Relaxed surfaces of As3Al3Be2I4 (C2221)

Miller indices refer to the conventional cell with roughly a = 5.5 Å, b = 40.9 Å, c = 5.5 Å. A slab's termination, or an adsorbate's site, needn't be the most stable one. Unless it was free, the lattice is the bulk crystal's, which may come from another functional.

A (010) slab (6 Al, 6 As, 4 Be and 8 I atoms), relaxed in r2SCAN+rVV10 with the first 10 atoms held:
24
Lattice="5.5449 0 0 0 5.5136 0 0 0 31.6464" pbc="T T F"
I 4.11 0.053 13.084
I 1.435 2.704 13.084
Be 2.772 1.378 14.689
Al 0 4.135 14.742
As 1.476 0.082 15.932
As 4.069 2.675 15.932
Al 0 1.378 17.359
Al 2.772 4.135 17.382
As 4.176 0 18.795
As 1.369 2.757 18.795
I 4.158 0 6.894
I 1.387 2.756 6.894
Be 0 4.135 8.35
Be 2.772 1.378 8.352
I 4.16 2.758 9.81
I 1.385 5.513 9.81
Al 2.772 1.378 20.233
Al 0 4.135 20.255
As 4.075 2.833 21.705
As 1.47 5.437 21.705
Al 0 1.378 22.925
Be 2.772 4.135 22.958
I 1.434 2.806 24.61
I 4.111 5.464 24.61

A (010) slab (12 Al, 12 As, 8 Be and 16 I atoms), relaxed in r2SCAN+rVV10 with the first 26 atoms held:
48
Lattice="5.5449 0 0 0 5.5136 0 0 0 52.1023" pbc="T T F"
As 1.476 0.082 15.932
As 4.069 2.675 15.932
Al 0 1.378 17.359
Al 2.772 4.135 17.382
As 4.176 0 18.795
As 1.369 2.757 18.795
Al 2.772 1.378 20.208
Al 0 4.135 20.232
As 4.069 2.838 21.658
As 1.476 5.432 21.658
Al 0 1.378 22.848
Be 2.772 4.135 22.901
I 1.435 2.809 24.506
I 4.11 5.461 24.506
I 1.384 0.003 27.596
I 4.161 2.754 27.596
Be 0 1.378 29.027
Be 2.772 4.135 29.019
I 1.388 2.759 30.45
I 4.157 5.511 30.45
I 1.337 0.053 33.54
I 4.208 2.704 33.54
Be 0 1.378 35.145
Al 2.772 4.135 35.198
As 4.248 0.082 36.388
As 1.297 2.675 36.388
I 4.158 0 6.869
I 1.387 2.757 6.869
Be 2.772 1.378 8.327
Be 0 4.135 8.325
I 4.16 2.758 9.784
I 1.385 5.513 9.784
I 4.114 0.047 13.026
I 1.431 2.71 13.026
Be 2.772 1.378 14.67
Al 0 4.135 14.717
Al 2.772 1.378 37.84
Al 0 4.135 37.861
As 4.143 2.758 39.297
As 1.402 5.513 39.297
Al 0 1.378 40.732
Al 2.772 4.135 40.754
As 1.303 2.833 42.204
As 4.242 5.438 42.204
Al 2.772 1.378 43.426
Be 0 4.135 43.456
I 4.206 2.806 45.11
I 1.339 5.464 45.11
